Relaxed surfaces of TcCrO5H8F5 (P21)

Miller indices refer to the conventional cell with roughly a = 5.3 Å, b = 9.6 Å, c = 7.0 Å, beta = 107.5°. A slab's termination, or an adsorbate's site, needn't be the most stable one. Unless it was free, the lattice is the bulk crystal's, which may come from another functional.

A (101) slab (6 Cr, 30 F, 48 H, 30 O and 6 Tc atoms), relaxed in r2SCAN+rVV10+U:
120
Lattice="9.6386 0 0 0 9.9995 0 0 0 26.8687" pbc="T T F"
O 4.324 8.646 7.19
F 3.712 1.977 8.347
O 6.082 7.009 8.407
H 6.999 7.304 8.467
F 3.431 4.629 8.741
H 6.035 6.094 8.833
Tc 4.647 8.464 8.785
H 6.157 0.73 8.92
H 3.309 6.129 8.925
O 6.251 9.72 8.892
F 6.275 2.182 8.959
H 2.16 7.216 8.987
H 3.537 0.799 9.125
Cr 4.795 3.321 9.066
F 0.573 6.308 9.098
O 3.128 7.096 9.095
F 6.074 4.741 9.337
H 7.611 4.293 9.623
H 6.951 9.484 9.558
O 3.494 9.884 9.587
H 2.554 9.617 9.801
O 8.523 4.02 9.891
H 2.277 4.378 9.863
F 1.205 9.037 10.113
H 8.414 3.182 10.421
F 8.142 9.18 10.519
O 1.668 4.226 10.63
Cr 9.625 0.428 10.709
F 1.451 1.702 10.708
H 1.537 3.239 10.714
H 8.184 7.671 10.707
F 5.135 7.956 10.731
O 4.344 3.071 10.771
Tc 0.048 5.456 10.811
O 8.047 6.683 10.772
F 8.342 1.8 11.142
H 1.286 7.738 11.079
H 6.919 1.295 11.446
H 7.358 6.519 11.477
O 1.223 6.928 11.647
O 6.003 0.976 11.695
H 2.496 1.362 11.826
H 2.157 6.614 11.829
F 3.577 6.085 12.055
H 6.093 0.164 12.269
Tc 4.787 2.454 12.439
O 6.427 3.675 12.445
H 6.288 4.662 12.44
O 3.188 1.195 12.526
O 9.315 4.745 12.474
F 6.266 6.208 12.498
H 3.321 0.204 12.593
F 3.331 8.697 12.629
F 0.533 9.99 12.637
Cr 4.795 7.447 12.653
H 3.521 4.727 12.819
H 7.102 3.47 13.147
F 6.073 8.824 13.077
O 3.585 3.865 13.322
H 7.476 8.255 13.386
H 2.657 3.535 13.5
O 8.404 7.925 13.564
H 2.283 8.32 13.739
F 1.253 2.966 13.808
H 8.34 7.064 14.067
F 5.352 1.801 14.25
Cr 9.614 4.343 14.233
H 8.14 1.587 14.293
F 8.151 3.094 14.257
O 8.007 0.596 14.361
F 1.446 5.583 14.389
O 4.496 7.045 14.412
H 1.468 7.128 14.446
O 1.607 8.115 14.441
Tc 9.606 9.337 14.448
H 1.274 1.627 14.617
F 8.397 5.705 14.831
H 7.316 0.429 15.06
H 6.976 5.177 15.057
O 1.184 0.815 15.191
O 6.042 4.862 15.239
H 2.1 0.496 15.44
H 2.538 5.272 15.409
F 3.523 9.991 15.744
H 6.105 4.052 15.808
O 3.228 5.108 16.114
Tc 4.867 6.335 16.075
O 9.163 8.719 16.115
F 6.271 0.089 16.178
Cr 4.806 1.363 16.178
F 0.316 3.833 16.154
H 3.364 4.12 16.179
H 6.357 8.552 16.173
O 6.487 7.565 16.256
F 3.323 2.611 16.367
H 3.595 8.609 16.464
F 6.024 2.754 16.774
H 7.097 7.413 17.023
O 3.704 7.771 16.995
H 7.374 2.173 17.086
O 8.314 1.906 17.299
H 2.132 2.306 17.328
H 2.792 7.499 17.263
F 1.254 7.05 17.549
H 8.357 0.991 17.761
O 7.948 4.694 17.79
F 5.392 5.483 17.788
Cr 9.614 8.469 17.82
H 6.98 4.573 17.898
F 1.456 9.607 17.927
H 1.338 1.06 17.966
O 1.432 2.07 17.994
H 8.128 5.661 17.96
Tc 9.467 3.326 18.101
H 1.216 5.696 18.053
F 8.25 7.161 18.145
H 2.181 4.486 18.416
O 1.264 4.781 18.479
F 8.531 9.813 18.539
O 9.144 3.145 19.696

A (010) slab (4 Cr, 20 F, 32 H, 20 O and 4 Tc atoms), relaxed in r2SCAN+rVV10+U with the first 44 atoms held:
80
Lattice="5.3039 0 0 -2.1014 6.7194 0 0 0 33.477" pbc="T T F"
H 3.298 1.782 11.687
H 0.718 1.482 11.799
H -0.317 4.825 12.039
H 2.262 5.141 12.182
O -0.668 4.191 12.726
F 1.206 2.52 12.879
H 0.043 3.505 12.882
F 3.54 1.243 13.129
O 2.144 5.484 13.114
H 1.894 6.447 13.052
O 1.268 0.022 13.924
Cr 2.085 1.613 14.33
Tc -1.538 5.115 14.323
F 2.96 3.299 14.832
F 0.697 2.129 15.564
H 0.236 3.627 15.62
O 0.011 4.599 15.572
F 3.043 0.847 15.813
H 2.116 6.587 15.827
O 2.829 5.898 15.959
H -0.096 4.938 16.506
H 2.484 5.237 16.618
H 3.52 1.894 16.859
H 0.941 1.579 17.001
O 3.871 2.528 17.545
H 3.159 3.215 17.701
F 1.997 4.199 17.698
H 1.309 0.272 17.871
O 1.058 1.236 17.933
F -0.338 5.477 17.948
O 1.934 6.698 18.743
Tc 4.741 1.605 19.142
Cr 1.118 5.106 19.149
F 0.243 3.42 19.651
O 3.191 2.12 20.391
H 2.966 3.092 20.439
F 2.505 4.591 20.383
H 1.086 0.133 20.646
F 0.159 5.872 20.633
O 0.373 0.821 20.778
H 3.298 1.782 21.326
H 0.718 1.482 21.438
H -0.317 4.825 21.678
H 2.262 5.141 21.821
H 0.611 1.154 7.28
H 2.798 1.789 7.914
O 3.558 2.399 7.991
H 3.071 3.307 8.084
F 1.982 4.229 8.076
O 0.979 1.085 8.171
H 1.26 0.046 8.284
F -0.437 5.524 8.399
O 3.963 0.001 9.13
Tc 4.707 1.603 9.504
Cr 1.088 5.101 9.484
F 0.234 3.405 9.97
F 2.482 4.584 10.736
O 3.2 2.144 10.762
H 2.974 3.121 10.81
H 1.103 0.125 11.002
F 0.143 5.858 11.013
O 0.404 0.84 11.104
O -0.648 4.202 22.385
F 1.186 2.498 22.505
H 0.053 3.494 22.52
O 2.148 5.508 22.741
H 1.897 6.477 22.677
F 3.517 1.24 22.774
O 1.278 0.003 23.643
Cr 2.066 1.614 24.007
Tc -1.575 5.105 23.961
F 2.852 3.344 24.452
F 0.603 2.179 25.125
H 0.208 3.407 25.204
O -0.066 4.458 25.301
F 3.067 0.917 25.447
H 2.027 6.695 25.424
H 1.775 5.161 25.527
O 2.526 5.787 25.485
H -0.417 4.558 26.196

A (111) slab (8 Cr, 40 F, 64 H, 40 O and 8 Tc atoms, net moment 0.1 μB), relaxed in r2SCAN+rVV10+U with the first 68 atoms held:
160
Lattice="9.9995 0 0 3.928 10.2764 0 0 0 28.1266" pbc="T T F"
H 10.786 8.186 11.732
O 2.76 2.669 11.815
F 5.271 2.821 11.847
O 7.239 7.82 11.78
H 6.251 7.977 11.806
H 3.748 2.806 11.897
F 4.728 7.956 11.854
H 9.213 2.916 12.088
O 2.99 5.602 12.09
F 0.914 0.417 12.192
H 2.683 6.541 12.247
H 7.405 6.932 12.204
Tc 11.495 4.202 12.275
Cr 13.468 9.345 12.281
Cr 6.531 4.154 12.426
Tc 8.504 9.284 12.427
H 5.607 1.428 12.501
H 10.364 1.85 12.463
F 12.141 7.975 12.524
O 10.046 2.785 12.622
H 3.809 5.45 12.64
H 9.284 5.606 12.814
H 6.787 0.425 12.932
F 8.315 0.434 12.868
O 5.796 0.559 12.949
F 7.756 5.572 12.869
O 10.275 5.719 12.888
H 2.263 0.193 12.962
F 5.158 5.12 13.371
O 7.01 10.227 13.479
H 10.464 6.088 13.794
O 6.996 3.174 13.906
O 9.075 8.328 13.863
H 3.389 0.765 13.971
H 5.707 6.384 14.098
F 2.118 4.025 14.221
F 3.953 9.179 14.178
H 8.666 1.034 14.258
O 6.025 7.197 14.585
F 3.93 2.035 14.693
O 3.311 6.584 15.123
H 12.323 6.741 15.149
H 6.858 6.949 15.075
O 8.832 1.433 15.157
F 1.343 1.584 15.19
H 9.82 1.569 15.24
F 10.8 6.72 15.197
H 5.285 1.68 15.431
O 9.061 4.366 15.433
H 3.478 5.696 15.547
F 10.914 9.458 15.535
Tc 7.567 2.966 15.618
H 8.754 5.305 15.589
Cr 9.54 8.109 15.624
H 1.679 0.192 15.844
H 6.436 0.614 15.806
Cr 2.603 2.917 15.769
Tc 4.576 8.048 15.77
F 8.213 6.739 15.867
O 6.118 1.549 15.965
H 9.88 4.214 15.983
F 3.828 4.336 16.212
H 5.356 4.37 16.157
O 6.347 4.483 16.231
F 8.315 9.474 16.211
H 12.262 9.233 16.305
H 6.787 9.465 16.274
O 5.796 9.599 16.292
O 5.112 5.581 7.208
H 3.515 9.105 7.266
F 7.672 1.483 7.699
O 3.83 9.821 7.831
H 6.696 2.991 8.106
F 1.971 4.687 8.051
F 9.342 4.167 8.326
H 4.672 9.514 8.29
H 7.789 4.076 8.422
F 8.684 9.268 8.394
H 10.125 9.255 8.415
O 6.825 3.87 8.519
O 11.135 9.109 8.488
F 4.89 1.686 8.827
H 3.156 4.217 8.809
Tc 5.462 5.401 8.81
O 6.913 6.83 8.827
H 6.64 7.778 8.896
F 6.044 9.268 8.895
Cr 3.527 0.316 8.963
H 9.57 2.703 9.003
H 11.288 8.279 9.001
Tc 8.439 0.33 9.11
H 4.306 3.087 9.106
Cr 10.595 5.354 9.103
H 7.813 6.69 9.223
O 4.036 4.03 9.271
H 0.706 1.716 9.548
F 2.248 1.691 9.463
O 9.719 1.874 9.525
H 3.253 6.784 9.535
O 4.232 6.935 9.474
F 11.699 6.838 9.563
H 6.176 1.416 9.746
F 9.175 6.428 9.821
O 6.982 1.172 10.275
H 4.49 7.364 10.329
O 13.033 9.604 10.512
O 10.914 4.386 10.558
H 7.308 2.005 10.726
H 9.66 7.658 10.707
F 6.003 5.207 10.824
F 3.94 0.177 10.904
H 2.595 2.274 10.915
O 9.957 8.442 11.24
F 7.875 3.278 11.371
F 11.208 3.881 16.704
O 13.075 8.974 16.824
H 6.53 4.822 17.146
O 5.163 7.074 17.195
O 3.04 1.999 17.287
H 13.364 9.756 17.375
H 11.726 5.106 17.483
F 10.093 7.881 17.532
H 8.648 10.089 17.55
F 8.199 2.844 17.555
O 12.034 5.918 17.979
F 9.924 0.679 18.226
H 2.921 5.736 18.388
O 4.888 0.182 18.463
O 9.36 5.329 18.461
H 5.871 0.334 18.553
F 6.815 5.462 18.621
H 8.385 5.46 18.569
F 7.38 0.345 18.691
H 1.347 0.412 18.823
O 5.173 3.079 18.839
H 9.562 4.441 18.841
Cr 5.543 6.855 18.918
Tc 3.655 1.701 19.015
H 4.865 4.012 18.957
Cr 8.597 1.772 19.101
F 6.946 8.135 19.092
F 4.254 5.496 19.218
Tc 10.666 6.774 19.218
H 11.715 9.182 19.245
H 6.371 9.647 19.342
O 2.17 0.318 19.37
H 5.971 2.928 19.438
F 9.946 3.028 19.606
F 4.415 8.144 19.645
H 1.437 3.101 19.671
H 8.322 8.039 19.666
H 12.923 8.212 19.659
O 11.931 8.344 19.717
O 2.433 3.185 19.796
F 7.292 2.609 20.124
O 9.217 7.964 20.105
H 9.483 8.851 20.38
O 10.967 5.885 20.59
H 2.595 3.286 20.744
F 4.283 1.416 20.83

A (11-1) slab (6 Cr, 30 F, 48 H, 30 O and 6 Tc atoms), relaxed in r2SCAN+rVV10+U with the first 51 atoms held:
120
Lattice="7.4436 0 0 -2.2819 10.7623 0 0 0 28.1929" pbc="T T F"
H 4.261 2.337 11.557
O 0.902 5.753 11.596
F 5.222 5.264 11.691
O 4.156 10.591 11.819
H 1.647 6.332 11.913
H 5.614 6.755 11.922
H 6.698 0.774 12.018
H 3.224 1.185 11.983
O -1.571 7.703 12.109
O 3.948 1.779 12.327
F -0.363 2.265 12.256
H 0.587 5.217 12.379
F 2.794 7.301 12.388
H 3.376 10.358 12.397
H 4.067 4.843 12.666
H -0.587 10.355 12.869
O 3.287 4.523 13.201
F 2.221 9.835 13.322
F 0.208 4.546 13.7
H 3.028 5.253 13.834
O -0.902 10.054 13.769
O 0.565 7.734 13.866
O 1.717 2.298 13.976
H -1.647 10.657 14.038
Cr -0.071 2.685 14.11
Tc 3.488 2.684 14.097
Tc -1.206 8.063 14.1
Cr 2.353 8.074 14.093
H -0.942 5.473 14.183
F 5.474 3.163 14.275
H 4.112 0.158 14.37
O 5.778 6.107 14.449
F 4.252 8.495 14.375
F 6.932 0.859 14.524
F 2.645 6.343 14.878
O 3.853 0.879 15.012
H 5.464 5.829 15.358
H 3.09 0.539 15.558
H 6.543 0.206 15.845
H 1.473 5.802 15.796
F 2.074 8.872 15.824
O 3.184 3.623 15.884
F 0.06 3.134 15.979
O -1.005 8.461 16.107
H 3.929 4.202 16.201
H 0.452 4.625 16.21
H -0.746 9.406 16.306
H 3.224 9.817 16.271
O 0.711 5.573 16.397
F 1.919 0.135 16.544
O 3.948 10.412 16.615
H 3.534 9.223 7.335
H 2.075 9.746 7.912
O 3.105 9.869 7.907
H 3.084 4.125 8.073
F 4.499 4.479 8.062
F 0.657 9.637 8.095
H 2.039 2.91 8.181
O 2.082 3.887 8.156
O 1.231 6.71 8.971
F 1.964 1.329 9.074
H -0.179 1.717 9.204
H 2.063 7.176 9.198
H 0.536 7.315 9.337
O 6.362 1.41 9.365
F 5.37 6.729 9.467
O -1.854 9.925 9.454
O -0.51 4.476 9.578
H 5.746 2.136 9.711
Cr -0.043 10.271 9.739
Tc 1.274 4.815 9.832
Cr 5.114 4.875 9.801
Tc 3.828 10.199 9.818
H 4.318 7.608 9.881
O 3.503 8.191 10.139
H 1.829 2.297 10.22
F 3.216 5.351 10.159
F 1.859 10.678 10.175
F 4.713 3.024 10.273
F 0.224 8.537 10.493
O 1.58 3.056 10.833
H 3.238 7.914 11.066
H 0.823 2.736 11.404
F 1.955 0.271 11.508
H -0.845 7.961 11.471
H 2.848 3.093 16.667
F 5.181 5.144 16.699
H 5.696 8.195 16.725
H 6.338 2.649 16.819
H 1.657 8.267 17.153
O 5.562 2.353 17.381
F 4.633 7.648 17.703
F 2.405 2.392 17.952
H 5.315 3.121 17.979
O 3.975 0.111 18.085
O 2.945 5.555 18.061
O 1.396 7.968 18.075
H 0.572 8.534 18.345
Cr 2.192 0.505 18.415
Tc 5.705 0.56 18.357
Tc 1.193 5.942 18.373
Cr 4.74 5.89 18.439
H 1.354 3.25 18.528
F 0.265 0.981 18.681
F -0.784 6.303 18.797
F -0.47 9.436 18.771
O 0.77 4.008 18.865
H 4.341 8.888 18.898
H -0.163 3.778 18.994
H 2.81 8.946 19.034
F 5.199 4.109 19.124
O 3.617 9.455 19.261
H 5.1 2.522 20.009
O 5.048 1.546 20.064
F 4.205 6.565 20.13
F 2.646 0.955 20.193
H 4.046 1.32 20.191
O 1.773 6.316 20.324
H 2.803 6.454 20.343
H 1.314 6.99 20.838
